Relaxed structures from a DFT study of interstitial H in amorphous In-Ga-Zn oxide (In:Ga:Zn = 1:2:1)

They can include metastable forms and reference structures, such as a clean host or a free molecule. Learned potentials proposed many of the starting structures, and made any amorphous part.

A periodic cell (Ga36HIn18O99Zn18, charge -1), relaxed in HSE06:
172
Lattice="13.0226 0 0 0 13.0226 0 0 0 13.0226" pbc="T T T"
O 11.031 12.922 0.135
O 0.927 12.153 0.226
Zn 7.101 1.551 0.286
O 6.499 9.168 0.428
O 2.141 6.521 0.459
Ga 5.992 7.39 0.551
O 4.119 11.129 0.719
Zn 9.021 6.856 0.817
O 10.934 2.844 0.914
Ga 10.901 9.059 0.919
O 7.319 3.545 0.977
Zn 2.26 10.961 1.006
O 6.046 13.012 1.05
O 1.496 9.268 1.323
O 8.653 1.211 1.564
O 11.976 7.627 1.577
In 12.365 12.122 1.583
O 4.54 2.419 1.7
O 9.947 5.35 1.692
O 9.309 8.539 1.768
In 5.956 10.835 1.768
In 5.523 4.42 2.026
O 11.71 10.284 2
In 9.148 3.192 2.098
In 1.669 5.601 2.224
O 5.631 6.606 2.182
O 8.062 11.359 2.223
Zn 12.453 2.894 2.334
O 12.839 4.785 2.426
Ga 11.536 6.052 2.369
O 1.358 2.232 2.642
Zn 5.087 0.668 2.662
O 3.3 4.545 2.719
Zn 0.264 8.638 2.672
Ga 8.239 0.055 2.88
O 12.229 0.792 2.943
Ga 3.11 2.736 2.905
Ga 8.475 9.681 2.934
O 1.018 11.883 3.072
O 6.718 9.222 3.151
O 1.21 7.072 3.536
O 5.151 11.727 3.545
Ga 1.051 0.686 3.589
O 10.755 3.038 3.605
Ga 5.646 7.827 3.607
O 6.801 0.796 3.826
O 3.552 1.199 3.841
O 8.156 3.875 3.842
O 4.055 8.731 3.763
O 5.381 3.767 4.006
O 9.633 0.071 4.144
O 11.162 6.421 4.206
Ga 10.99 1.322 4.261
Zn 3.773 10.616 4.342
O 9.514 9.78 4.433
O 12.617 9.161 4.502
Ga 0.37 10.854 4.518
Zn 10.826 8.415 4.583
In 9.751 4.825 4.731
In 2.629 7.768 4.892
In 6.846 2.666 4.995
O 5.919 6.708 5.017
O 2 10.196 5.123
Ga 5.976 12.458 5.111
Ga 4.962 5.125 5.18
Zn 12.918 5.995 5.294
O 1.279 0.702 5.396
O 0.639 4.198 5.52
O 3.268 5.652 5.536
In 9.72 11.537 5.501
O 12.148 11.687 5.578
O 7.494 11.651 5.772
In 3.337 0.868 5.902
O 11.705 1.34 5.923
O 8.93 6.334 5.969
O 4.091 11.891 5.983
O 5.635 1.016 6.165
O 1.089 7.267 6.203
Zn 12.24 3.181 6.348
O 10.359 3.733 6.308
Ga 2.231 4.327 6.377
Ga 12.909 0.043 6.629
O 8.013 2.133 6.616
O 3.303 2.838 6.633
O 6.003 4.435 6.571
Zn 7.105 6.176 6.551
Zn 12.89 8.75 6.574
O 3.611 8.612 6.658
O 10.911 8.663 6.807
O 11.841 6.031 7.074
Ga 10.257 6.862 7.141
In 2.665 10.619 7.126
O 10.157 11.539 7.534
Ga 6.902 1.033 7.616
Ga 9.404 2.935 7.578
Zn 7.166 10.944 7.558
O 1.414 12.356 7.554
Zn 4.853 3.342 7.76
Ga 5.002 8.459 7.843
In 2.13 7.283 7.995
O 6.469 7.374 7.993
O 1.095 9.334 7.977
O 8.367 9.513 8.048
O 2.074 5.118 8.075
Ga 10.166 9.775 8.137
O 5.438 10.222 8.171
O 12.356 3.327 8.253
O 12.213 0.331 8.461
O 7.337 12.585 8.558
O 9.461 1.473 8.724
O 9.359 7.011 8.716
O 5.994 2.077 8.779
Ga 10.423 12.956 8.763
In 12.661 5.26 8.869
O 9.15 4.048 9.019
Ga 7.856 8.02 8.987
O 3.829 7.797 9.086
O 2.912 11.077 9.226
O 0.626 7.009 9.439
Ga 1.323 12.135 9.379
O 4.073 3.554 9.61
In 12.795 2.029 9.724
Ga 4.629 10.845 9.736
Ga 2.575 4.562 9.806
O 10.887 9.363 9.786
Ga 9.321 5.555 10.076
In 0.724 8.98 10.081
O 0.93 3.857 10.315
O 11.181 5.821 10.286
O 1.231 0.637 10.436
Ga 5.537 2.773 10.404
O 0.31 10.968 10.364
O 10.174 12.176 10.393
Zn 7.066 12.76 10.432
H 7.945 6.225 10.504
In 9.007 2.596 10.565
O 5.144 12.348 10.607
O 8.013 8.717 10.737
O 3.082 5.98 10.825
O 5.175 9.421 10.812
O 7.02 3.682 10.875
Ga 3.889 7.892 10.91
Zn 11.576 11.025 10.918
O 11.08 2.129 10.986
Ga 9.794 8.873 11.2
O 2.389 8.827 11.427
O 8.145 0.971 11.641
Ga 11.924 6.709 11.727
Ga 6.745 9.697 11.716
O 9.204 4.39 11.84
O 7.48 11.354 11.823
O 12.904 8.23 11.94
O 5.328 1.849 11.99
Ga 1.363 0.631 12.309
Zn 0.737 3.906 12.274
In 9.272 12.236 12.311
Ga 7.295 4.595 12.422
O 10.297 7.524 12.361
O 10.35 10.197 12.421
O 4.604 7.191 12.451
In 4.643 12.764 12.54
Ga 3.527 5.575 12.559
Ga 11.444 1.618 12.693
O 0.225 2.002 12.73
O 12.453 5.265 12.703
O 3.039 1.01 12.835
O 2.594 3.904 12.788
Zn 10.737 4.497 12.933
Ga 1.506 8.158 12.916
Ga 3.959 2.695 12.975
O 5.071 4.537 12.98
O 7.395 6.342 13.017
